Relaxed crystal structures

Li2PdPt (R3m), relaxed in r2SCAN:
{"group": "R3m", "cell": {"a": 2.751, "c": 24.977}, "sites": [["Li", "3a", 0, 0, 0], ["Li", "3a", 0, 0, 0.167], ["Pd", "3a", 0, 0, 0.5834], ["Pt", "3a", 0, 0, 0.4169]]}

PdPtIn2 (Fm-3m), relaxed in PBEsol:
{"group": "Fm-3m", "cell": {"a": 6.512}, "sites": [["Pt", "4a", 0, 0, 0], ["Pd", "4b", 0.5, 0.5, 0.5], ["In", "8c", 0.25, 0.25, 0.25]]}

LiPd4Al3 (Im-3m), relaxed in r2SCAN:
{"group": "Im-3m", "cell": {"a": 6.053}, "sites": [["Li", "2a", 0, 0, 0], ["Al", "6b", 0, 0.5, 0.5], ["Pd", "8c", 0.25, 0.25, 0.25]]}
